Relaxed structures from a DFT study of these cases:
- an In vacancy near the interface of amorphous HfO2 on amorphous In3GaZn2O8
- an In vacancy with added H near the interface of amorphous HfO2 on amorphous In3GaZn2O8

They can include metastable forms and reference structures, such as a clean host or a free molecule. Learned potentials proposed many of the starting structures, and made any amorphous part.

A periodic cell (Ga10HHf40In29O160Zn20), relaxed in HSE06:
260
Lattice="11 0 0 0 11 0 0 0 26.6804" pbc="T T T"
O 4.336 5.777 0.319
In 1.71 9.234 0.262
O 5.035 0.023 0.531
O 3.471 8.283 0.713
Ga 0.828 4.06 0.756
O 10.508 5.386 0.932
In 9.648 1.808 0.96
Zn 5.047 1.878 1.099
O 0.395 7.783 1.121
O 7.031 5.305 1.419
Zn 6.9 7.394 1.412
O 7.433 9.655 1.459
O 8.853 7.345 1.578
In 9.602 9.391 1.802
In 1.902 0.936 1.916
O 0.585 2.571 1.913
O 0.689 10.213 1.899
O 1.927 5.043 1.981
In 4.84 9.51 1.953
In 3.651 6.514 2.096
Zn 7.208 0.417 2.238
O 3.548 2.151 2.426
Zn 5.921 4.113 2.391
In 8.884 5.259 2.356
Ga 0.716 6.444 2.394
O 9.224 0.409 2.498
O 6.433 2.272 2.519
O 5.372 7.617 2.747
O 9.156 3.202 2.809
O 3.102 10.406 2.926
O 2.106 7.35 3.242
Zn 3.008 3.809 3.289
O 4.6 5.013 3.41
O 5.773 10.705 3.526
O 10.482 5.963 3.667
In 1.514 9.238 3.678
Zn 4.215 0.845 3.825
O 10.238 9.104 3.901
Zn 7.732 2.394 3.994
In 10.973 3.371 4.019
O 7.873 5.608 4.242
O 0.635 1.317 4.345
In 9.939 0.13 4.541
In 5.755 6.538 4.63
In 9.22 7.379 4.682
O 1.834 3.949 4.789
O 7.255 8.062 4.877
O 8.002 0.647 4.991
In 6.615 9.912 5.294
O 3.473 1.357 5.481
O 3.822 6.829 5.613
O 7.043 3.037 5.732
O 9.758 3.699 5.669
O 1.805 9.18 5.721
Ga 8.038 4.628 5.848
O 4.697 9.676 6.232
In 1.534 1.233 6.278
In 2.587 5.226 6.254
O 6.258 5.435 6.326
Ga 3.343 8.396 6.434
O 10.668 0.084 6.564
O 9.838 7.965 6.564
Ga 4.215 0.362 6.849
Zn 5.442 3.532 6.88
Zn 0.284 9.191 6.941
In 7.589 1.372 7.011
O 7.346 10.313 7.216
O 5.511 1.508 7.443
O 0.945 5.578 7.405
O 3.77 4.153 7.541
O 8.723 5.358 7.462
In 10.506 4.046 7.655
O 2.687 0.185 7.816
O 0.857 2.38 7.939
Ga 9.141 7.087 7.975
O 9.036 2.277 8.136
Zn 6.499 5.997 8.116
O 2.969 7.952 8.192
In 10.389 0.614 8.605
O 7.521 7.562 8.789
O 0.516 9.756 8.837
O 6.317 4.074 8.86
Zn 1.545 6.633 9.031
In 7.061 9.718 9.139
O 10.411 7.022 9.308
H 4.489 7.112 9.299
In 2.624 9.676 9.341
Zn 5.281 1.216 9.427
Zn 2.025 2.911 9.371
In 4.351 4.476 9.617
O 5.163 6.477 9.602
O 7.182 1.046 9.717
O 9.105 10.045 9.727
O 4.753 10.285 9.715
In 8.014 3.354 9.763
O 10.023 4.227 9.79
O 3.902 2.41 9.942
O 2.346 5.055 9.934
Ga 10.56 8.788 10.253
O 10.498 1.198 10.566
O 1.449 8.031 10.61
Ga 9.756 5.913 10.778
In 6.935 7.114 11.018
O 7.949 5.286 11.118
O 6.597 9.147 11.126
In 8.541 0.565 11.237
O 2.51 10.842 11.19
O 1.658 2.799 11.325
O 9.123 7.664 11.338
Ga 5.12 10.164 11.633
O 8.49 2.694 11.727
In 10.6 3.049 11.675
Zn 0.741 0.39 11.938
In 3.65 2.037 12.024
O 4.097 4.186 12.001
In 2.062 4.857 12.009
O 10.873 9.635 12.035
O 3.171 9.855 12.035
O 10.882 5.222 12.118
O 5.452 0.936 12.253
O 5.534 6.809 12.561
In 1.454 8.275 12.705
Zn 8.067 4.254 12.896
O 8.102 10.707 13.02
In 9.202 8.804 13.096
O 10.796 1.518 13.2
Ga 5.035 5.197 13.207
O 2.289 6.446 13.393
O 2.667 1.127 13.605
O 5.239 9.839 13.625
O 6.391 4.083 13.732
O 10.757 7.529 13.833
O 1.246 3.917 13.892
Zn 5.919 8.033 14.018
Hf 6.4 0.404 14.22
O 7.797 7.892 14.204
Zn 3.352 10.389 14.28
O 9.284 4.635 14.357
Hf 0.109 5.639 14.355
Hf 1.209 2.081 14.699
O 2.274 8.749 14.667
Zn 9.816 0.733 14.767
O 4.366 5.326 14.95
O 5.252 1.935 15.074
O 8.093 0.444 15.406
Hf 3.13 6.975 15.364
O 0.524 10.956 15.379
Zn 8.369 6.765 15.575
O 10.457 2.459 15.696
Hf 5.86 3.916 15.721
O 4.9 7.976 15.68
O 1.546 5.839 15.928
O 2.482 2.426 16.237
O 10.07 5.982 16.226
O 5.859 10.764 16.162
O 7.021 5.454 16.34
O 3.134 10.755 16.265
O 7.529 2.826 16.351
Hf 9.281 3.923 16.392
Hf 1.411 9.748 16.659
Hf 4.361 1.249 16.82
O 7.644 7.934 17.092
Hf 5.816 8.941 17.195
Hf 7.802 0.949 17.325
O 4.729 3.405 17.306
O 2.499 7.842 17.293
O 10.806 8.308 17.387
O 0.129 4.127 17.619
Hf 0.659 6.444 17.68
O 9.485 10.701 17.666
Hf 2.002 3.341 17.92
O 8.652 4.674 18.198
O 5.953 1.285 18.308
O 9.238 2.078 18.282
Hf 7.103 6.035 18.323
Hf 9.049 8.829 18.342
O 5.31 7.395 18.425
O 4.502 9.9 18.527
O 7.231 10.045 18.516
O 1.309 10.686 18.465
O 3.379 1.93 18.671
O 2.195 5.185 18.747
O 0.904 2.141 19.128
Hf 10.496 0.573 19.232
O 5.995 4.827 19.311
Hf 5.256 3.017 19.425
Hf 10.046 3.684 19.433
Hf 3.624 8.149 19.378
O 10.691 5.886 19.521
O 8.36 7.196 19.497
O 1.501 7.724 19.752
O 10.024 9.504 20.002
Hf 5.905 10.704 20.025
Hf 2.513 0.685 20.066
O 6.826 2.449 20.509
O 4.521 1.038 20.716
O 9.843 1.945 20.717
O 8.712 4.508 20.729
Hf 1.532 5.787 20.652
O 3.628 6.584 20.674
O 2.727 9.717 20.735
O 5.087 9.04 20.907
O 0.659 0.194 20.997
O 0.488 3.999 21.038
O 4.317 3.697 21.146
Hf 9.306 6.348 21.136
Hf 0.719 9.085 21.189
O 7.329 10.647 21.385
O 2.317 1.932 21.704
O 0.11 6.987 21.894
Hf 7.488 3.491 21.996
Hf 0.338 2.152 22.069
O 8.05 7.614 22.1
Hf 4.398 5.492 22.227
O 6.415 5.213 22.389
O 2.263 5.635 22.546
Hf 4.161 2.149 22.642
Hf 3.913 9.141 22.583
Hf 8.219 9.528 22.659
O 1.971 8.563 22.819
O 10.233 9.412 22.796
O 4.215 0.037 23.117
O 8.859 5.362 23.081
O 6.199 2.359 23.264
O 8.89 2.619 23.284
O 4.808 7.377 23.275
O 4.042 4.046 23.634
O 0.608 0.678 23.72
O 0.426 3.248 23.817
Hf 7.267 6.589 23.794
Hf 1.349 6.872 23.821
O 7.291 8.649 24.261
O 8.621 10.912 24.256
Hf 9.72 4.21 24.547
O 3.213 1.826 24.559
Hf 7.54 1.704 24.676
Hf 10.521 10.251 24.684
O 3.75 9.205 24.843
O 6.142 0.196 24.948
O 10.935 5.913 24.914
O 5.759 5.805 24.997
O 2.812 6.309 25.044
O 0.595 8.509 25.239
Hf 4.132 0.117 25.257
Hf 1.173 1.905 25.254
O 8.043 3.504 25.49
O 8.413 6.252 25.486
Hf 3.849 4.34 25.599
Hf 4.492 7.396 25.579
Hf 7.308 9.885 26.063
O 10.852 0.575 26.191
O 10.595 3.123 26.209
O 9.308 9.147 26.216
O 2.164 3.512 26.281
Zn 6.77 4.698 26.292
O 5.267 3.202 26.42
Hf 10.025 7.109 26.363
O 2.379 0.288 26.502
O 6.045 8.306 26.547
O 7.954 0.961 26.644

A periodic cell (Ga10HHf40In29O160Zn20, charge -1, net moment 1 μB), relaxed in HSE06:
260
Lattice="11 0 0 0 11 0 0 0 26.6804" pbc="T T T"
O 4.33 5.784 0.32
In 1.703 9.241 0.265
O 5.026 0.026 0.534
O 3.463 8.289 0.716
Ga 0.818 4.07 0.753
O 10.493 5.389 0.922
In 9.63 1.817 0.959
Zn 5.041 1.879 1.117
O 0.391 7.783 1.116
O 7.023 5.305 1.423
Zn 6.887 7.392 1.413
O 7.412 9.668 1.467
O 8.84 7.352 1.567
In 9.591 9.394 1.795
In 1.886 0.939 1.935
O 0.583 2.583 1.912
O 0.678 10.213 1.898
O 1.924 5.063 1.964
In 4.832 9.519 1.961
In 3.642 6.525 2.096
Zn 7.193 0.407 2.299
Zn 5.921 4.124 2.42
In 8.882 5.267 2.357
Ga 0.714 6.456 2.4
O 9.213 0.409 2.49
O 3.543 2.143 2.453
O 6.436 2.28 2.514
O 5.362 7.624 2.748
O 9.155 3.206 2.793
O 3.087 10.403 2.929
Zn 3.006 3.818 3.278
O 2.099 7.363 3.253
O 4.59 5.031 3.419
O 5.743 10.703 3.554
O 10.473 5.982 3.658
In 1.497 9.248 3.697
Zn 4.174 0.826 3.875
O 10.224 9.098 3.885
Zn 7.738 2.421 3.99
In 10.977 3.355 4.022
O 7.876 5.625 4.239
O 0.627 1.288 4.321
In 9.91 0.118 4.532
In 5.733 6.568 4.652
In 9.195 7.387 4.678
O 1.826 3.989 4.756
O 7.232 8.094 4.873
O 7.974 0.659 4.969
In 6.588 9.933 5.342
O 3.425 1.298 5.534
O 3.797 6.89 5.64
O 7.047 3.068 5.708
O 9.779 3.694 5.663
O 1.803 9.276 5.744
Ga 8.062 4.641 5.851
In 2.561 5.254 6.24
In 1.484 1.131 6.278
O 6.275 5.471 6.322
O 4.684 9.719 6.311
O 10.613 0.033 6.534
Ga 3.322 8.449 6.488
O 9.839 7.939 6.552
Zn 5.47 3.567 6.894
Ga 4.197 0.395 6.959
In 7.585 1.403 6.995
Zn 0.272 9.162 6.976
O 7.369 10.343 7.237
O 5.524 1.546 7.44
O 0.942 5.567 7.425
O 3.782 4.198 7.475
O 8.741 5.33 7.458
In 10.545 3.999 7.691
O 0.822 2.266 7.934
O 2.679 0.296 7.974
Ga 9.123 7.061 7.96
O 9.043 2.302 8.091
Zn 6.46 5.995 8.133
O 2.888 8.054 8.225
In 10.291 0.579 8.585
O 6.283 4.087 8.848
O 7.507 7.56 8.758
O 0.46 9.768 8.838
Zn 1.498 6.69 9.029
In 7.005 9.667 9.14
O 10.374 7.019 9.298
Zn 2.135 1.978 9.364
Zn 5.381 1.25 9.467
H 4.491 7.085 9.477
In 2.584 9.662 9.543
In 4.222 4.46 9.551
O 4.889 10.317 9.635
O 7.258 1.207 9.737
O 5.202 6.451 9.652
O 9.032 10.05 9.742
In 7.987 3.36 9.77
O 9.995 4.236 9.783
O 3.973 2.412 9.914
O 2.524 5.462 10.084
Ga 10.495 8.798 10.268
O 10.461 1.201 10.531
O 1.31 8.073 10.624
Ga 9.748 5.92 10.782
O 2.385 0.301 10.877
In 6.899 7.081 11.042
O 7.946 5.288 11.129
O 1.68 2.877 11.196
O 6.579 9.107 11.165
In 8.542 0.596 11.26
O 9.111 7.672 11.344
In 10.641 3.055 11.595
Ga 5.08 10.117 11.613
O 8.53 2.722 11.756
Zn 0.752 0.377 11.899
O 3.293 9.515 11.857
In 3.602 1.977 11.991
In 2.079 4.873 11.986
O 4.07 4.102 12.068
O 10.879 5.232 12.119
O 10.838 9.669 12.07
O 5.431 0.891 12.241
O 5.53 6.764 12.608
In 1.469 8.298 12.698
Zn 8.087 4.249 12.907
O 8.088 10.72 13.025
In 9.195 8.806 13.106
O 10.821 1.526 13.168
Ga 5.022 5.14 13.214
O 2.266 6.455 13.429
O 2.65 1.056 13.602
O 5.241 9.841 13.683
O 6.411 4.068 13.756
O 10.76 7.535 13.841
O 1.26 3.912 13.875
Zn 5.909 8.023 14.023
Hf 6.393 0.403 14.204
O 7.791 7.915 14.233
Hf 0.127 5.645 14.34
Zn 3.368 10.352 14.27
O 9.277 4.675 14.377
Zn 9.809 0.752 14.717
Hf 1.211 2.077 14.669
O 2.256 8.757 14.698
O 4.367 5.311 14.97
O 5.247 1.933 15.083
O 8.097 0.459 15.396
Hf 3.128 6.957 15.36
O 0.502 10.965 15.394
Zn 8.379 6.75 15.563
O 10.459 2.473 15.669
Hf 5.861 3.912 15.727
O 4.89 7.97 15.695
O 1.555 5.82 15.944
O 2.477 2.415 16.229
O 10.084 5.989 16.239
O 5.885 10.778 16.194
O 7.021 5.455 16.346
O 3.14 10.748 16.274
O 7.533 2.829 16.366
Hf 9.288 3.928 16.386
Hf 1.408 9.752 16.637
Hf 4.361 1.243 16.82
O 7.642 7.927 17.098
Hf 5.817 8.939 17.194
Hf 7.795 0.941 17.311
O 4.722 3.401 17.316
O 2.501 7.827 17.315
O 10.807 8.31 17.392
O 0.125 4.117 17.624
Hf 0.658 6.445 17.678
O 9.475 10.694 17.667
Hf 2 3.335 17.907
O 8.651 4.67 18.202
O 5.951 1.285 18.322
O 9.241 2.069 18.283
Hf 7.102 6.032 18.322
Hf 9.046 8.823 18.34
O 5.31 7.395 18.434
O 4.498 9.894 18.535
O 7.229 10.036 18.531
O 1.305 10.684 18.468
O 3.372 1.927 18.673
O 2.191 5.172 18.758
O 0.901 2.139 19.131
Hf 10.493 0.567 19.225
O 5.993 4.825 19.314
Hf 5.248 3.015 19.422
Hf 10.041 3.675 19.429
Hf 3.611 8.143 19.359
O 10.688 5.881 19.526
O 8.359 7.191 19.502
O 1.489 7.718 19.761
O 10.018 9.5 20.006
Hf 5.904 10.705 20.025
Hf 2.506 0.681 20.06
O 6.818 2.452 20.517
Hf 1.526 5.781 20.649
O 4.515 1.038 20.72
O 9.839 1.938 20.718
O 8.71 4.503 20.733
O 3.622 6.588 20.675
O 2.724 9.712 20.734
O 5.091 9.046 20.919
O 0.656 0.19 20.999
O 0.479 3.996 21.046
O 4.308 3.699 21.148
Hf 9.302 6.344 21.134
Hf 0.714 9.084 21.186
O 7.325 10.656 21.392
O 2.31 1.93 21.704
O 0.101 6.984 21.902
Hf 7.479 3.495 21.998
Hf 0.332 2.15 22.066
O 8.046 7.612 22.103
Hf 4.389 5.494 22.223
O 6.406 5.219 22.39
O 2.257 5.635 22.548
Hf 4.152 2.149 22.639
Hf 3.908 9.144 22.577
Hf 8.212 9.528 22.657
O 1.965 8.565 22.821
O 10.227 9.411 22.799
O 4.204 0.038 23.12
O 8.847 5.36 23.084
O 6.188 2.363 23.267
O 8.88 2.62 23.286
O 4.798 7.378 23.281
O 4.035 4.049 23.636
O 0.602 0.677 23.724
O 0.414 3.246 23.819
Hf 7.259 6.592 23.796
Hf 1.341 6.875 23.817
O 7.283 8.652 24.262
O 8.613 10.913 24.251
Hf 9.71 4.212 24.547
O 3.202 1.827 24.559
Hf 7.533 1.704 24.672
Hf 10.511 10.254 24.685
O 3.74 9.21 24.848
O 6.131 0.198 24.948
O 10.927 5.914 24.91
O 5.752 5.805 25
O 2.803 6.313 25.046
O 0.584 8.512 25.241
Hf 4.121 0.122 25.26
Hf 1.164 1.905 25.258
O 8.031 3.507 25.491
O 8.406 6.257 25.484
Hf 3.84 4.346 25.599
Hf 4.484 7.4 25.579
Hf 7.296 9.895 26.07
O 10.842 0.577 26.192
O 10.584 3.125 26.211
O 9.296 9.154 26.219
O 2.153 3.518 26.278
Zn 6.753 4.691 26.299
O 5.248 3.201 26.428
Hf 10.018 7.111 26.361
O 2.37 0.296 26.509
O 6.039 8.308 26.547
O 7.95 0.963 26.63

A periodic cell (Ga10HHf40In29O160Zn20, charge -2), relaxed in HSE06:
260
Lattice="11 0 0 0 11 0 0 0 26.6804" pbc="T T T"
O 4.33 5.775 0.317
In 1.702 9.239 0.26
O 5.021 0.029 0.53
Ga 0.818 4.07 0.749
O 3.46 8.283 0.711
O 10.489 5.386 0.921
In 9.626 1.82 0.96
Zn 5.039 1.885 1.109
O 0.388 7.781 1.113
O 7.019 5.302 1.422
Zn 6.884 7.39 1.411
O 7.413 9.662 1.457
O 8.837 7.347 1.56
In 9.583 9.391 1.793
In 1.877 0.943 1.938
O 0.574 2.585 1.906
O 0.671 10.213 1.888
O 1.921 5.06 1.961
In 4.829 9.516 1.953
In 3.641 6.518 2.093
Zn 7.191 0.413 2.275
O 3.535 2.154 2.43
Zn 5.924 4.129 2.436
In 8.878 5.266 2.359
Ga 0.712 6.452 2.395
O 9.205 0.41 2.489
O 6.426 2.284 2.52
O 5.359 7.621 2.741
O 9.145 3.203 2.794
O 3.084 10.406 2.914
O 2.098 7.363 3.24
Zn 3.006 3.813 3.292
O 4.586 5.032 3.423
O 5.751 10.704 3.53
O 10.471 5.982 3.654
In 1.489 9.248 3.678
Zn 4.189 0.833 3.845
O 10.212 9.098 3.875
Zn 7.727 2.417 4.006
In 10.97 3.361 4.024
O 7.873 5.623 4.238
O 0.625 1.291 4.3
In 9.902 0.121 4.53
In 5.724 6.579 4.66
In 9.194 7.384 4.684
O 1.816 4.009 4.755
O 7.233 8.101 4.85
O 7.965 0.659 4.983
In 6.591 9.937 5.333
O 3.432 1.36 5.478
O 3.792 6.911 5.63
O 7.04 3.07 5.721
O 9.773 3.696 5.661
O 1.782 9.272 5.711
Ga 8.055 4.645 5.859
In 2.559 5.275 6.246
O 4.67 9.74 6.237
In 1.484 1.148 6.259
O 6.283 5.491 6.326
O 10.601 0.051 6.517
O 9.832 7.953 6.55
Ga 3.309 8.478 6.475
Ga 4.191 0.42 6.887
Zn 5.469 3.572 6.918
In 7.561 1.395 7.026
Zn 0.271 9.178 6.964
O 7.323 10.335 7.252
O 5.503 1.545 7.447
O 8.757 5.349 7.447
O 0.942 5.584 7.431
O 3.795 4.244 7.477
In 10.544 4.016 7.696
O 2.666 0.256 7.853
O 0.814 2.282 7.913
Ga 9.127 7.078 7.97
O 9.024 2.313 8.093
Zn 6.45 6.013 8.144
O 2.861 8.104 8.203
In 10.29 0.596 8.579
O 6.29 4.103 8.841
O 7.508 7.569 8.758
O 0.426 9.785 8.812
Zn 1.521 6.735 9.026
In 6.984 9.666 9.17
O 10.382 7.037 9.305
Zn 2.075 1.965 9.388
Zn 5.326 1.197 9.49
In 2.565 9.735 9.54
In 4.219 4.468 9.57
H 4.496 7.082 9.561
O 7.214 1.187 9.722
O 5.22 6.454 9.686
O 9.015 10.054 9.744
O 4.803 10.273 9.694
In 7.979 3.367 9.775
O 9.986 4.254 9.781
O 3.961 2.431 9.874
O 2.557 5.534 10.101
Ga 10.504 8.82 10.266
O 10.409 1.239 10.516
O 1.348 8.133 10.591
O 2.264 0.45 10.677
Ga 9.754 5.935 10.788
O 7.954 5.293 11.136
In 6.912 7.086 11.072
In 8.519 0.6 11.246
O 1.658 2.977 11.208
O 6.549 9.102 11.179
O 9.112 7.683 11.347
In 10.629 3.072 11.6
Ga 4.994 10.026 11.681
Zn 0.758 0.385 11.846
O 8.506 2.73 11.756
In 3.543 1.932 11.924
O 4.079 4.087 12.05
In 2.093 4.899 11.992
O 10.876 5.251 12.13
O 10.856 9.677 12.052
O 5.373 0.834 12.244
O 3.33 9.411 12.217
O 5.573 6.726 12.646
In 1.555 8.312 12.679
Zn 8.091 4.266 12.911
O 8.126 10.739 13.029
O 10.833 1.532 13.148
In 9.236 8.815 13.111
Ga 5.031 5.1 13.213
O 2.276 6.449 13.458
O 2.631 1.063 13.579
O 6.422 4.031 13.764
O 10.808 7.553 13.825
O 5.365 9.828 13.789
O 1.257 3.93 13.903
Zn 5.945 7.99 14.051
Zn 3.365 10.283 14.132
Hf 6.414 0.418 14.196
O 7.837 7.895 14.223
Hf 0.145 5.665 14.344
O 9.275 4.701 14.385
Zn 9.81 0.76 14.676
Hf 1.221 2.083 14.653
O 2.219 8.714 14.822
O 4.377 5.282 14.972
O 5.242 1.929 15.1
O 8.118 0.453 15.396
Hf 3.144 6.941 15.387
O 0.501 10.976 15.393
Zn 8.394 6.728 15.557
O 10.451 2.474 15.653
Hf 5.86 3.897 15.731
O 4.913 7.94 15.723
O 1.572 5.812 15.973
O 2.474 2.401 16.232
O 3.17 10.739 16.229
O 7.025 5.447 16.348
O 10.101 5.989 16.25
O 5.936 10.808 16.25
O 7.539 2.821 16.375
Hf 9.296 3.923 16.38
Hf 1.436 9.757 16.586
Hf 4.366 1.224 16.818
O 7.653 7.925 17.094
Hf 5.83 8.946 17.199
Hf 7.793 0.924 17.304
O 4.718 3.401 17.328
O 2.551 7.786 17.387
O 10.832 8.304 17.396
O 0.13 4.104 17.629
Hf 0.668 6.44 17.692
O 9.48 10.681 17.665
Hf 2.006 3.323 17.906
O 8.656 4.659 18.206
O 5.96 1.286 18.345
O 9.252 2.053 18.288
Hf 7.106 6.028 18.318
Hf 9.063 8.812 18.332
O 5.336 7.402 18.455
O 4.5 9.892 18.546
O 1.327 10.681 18.467
O 7.243 10.021 18.553
O 3.377 1.917 18.676
O 2.195 5.153 18.779
O 0.908 2.132 19.137
Hf 10.508 0.553 19.215
O 6 4.821 19.317
Hf 3.597 8.128 19.323
Hf 5.248 3.01 19.419
Hf 10.042 3.658 19.426
O 10.69 5.864 19.535
O 8.37 7.181 19.499
O 1.472 7.701 19.775
Hf 2.516 0.66 20.049
O 10.025 9.489 20.007
Hf 5.923 10.709 20.034
O 6.815 2.455 20.531
O 4.52 1.036 20.727
O 9.848 1.918 20.72
O 8.718 4.489 20.741
Hf 1.525 5.766 20.654
O 3.62 6.593 20.675
O 2.736 9.687 20.729
O 0.669 0.175 20.998
O 5.129 9.067 20.954
O 4.302 3.698 21.145
O 0.48 3.983 21.056
Hf 9.302 6.334 21.13
Hf 0.718 9.072 21.185
O 7.353 10.683 21.398
O 2.315 1.919 21.7
O 0.094 6.971 21.916
Hf 7.476 3.496 22.004
Hf 0.341 2.137 22.057
O 8.048 7.609 22.101
Hf 4.387 5.492 22.212
O 6.402 5.221 22.386
Hf 4.15 2.145 22.631
O 2.259 5.63 22.552
Hf 3.915 9.14 22.567
Hf 8.212 9.526 22.652
O 1.964 8.558 22.822
O 10.224 9.409 22.802
O 4.198 0.035 23.122
O 8.838 5.353 23.089
O 6.184 2.365 23.276
O 8.873 2.614 23.293
O 4.796 7.371 23.286
O 4.034 4.048 23.63
O 0.605 0.668 23.726
O 0.411 3.235 23.815
Hf 7.254 6.591 23.792
Hf 1.337 6.872 23.813
O 7.277 8.652 24.257
O 8.608 10.909 24.257
Hf 9.711 4.202 24.543
O 3.199 1.828 24.558
Hf 7.527 1.704 24.676
Hf 10.508 10.25 24.684
O 6.128 0.194 24.947
O 10.923 5.908 24.909
O 3.739 9.207 24.851
O 5.751 5.799 25
O 2.798 6.308 25.049
O 0.581 8.508 25.24
Hf 4.117 0.12 25.256
Hf 1.161 1.901 25.256
O 8.035 3.505 25.498
O 8.398 6.264 25.484
Hf 3.84 4.339 25.591
Hf 4.479 7.395 25.573
Hf 7.293 9.888 26.061
O 10.832 0.578 26.191
O 10.584 3.124 26.208
O 9.294 9.149 26.216
O 2.151 3.516 26.274
Zn 6.75 4.689 26.299
O 5.253 3.191 26.408
Hf 10.013 7.107 26.359
O 2.363 0.293 26.503
O 6.034 8.304 26.543
O 7.941 0.963 26.638
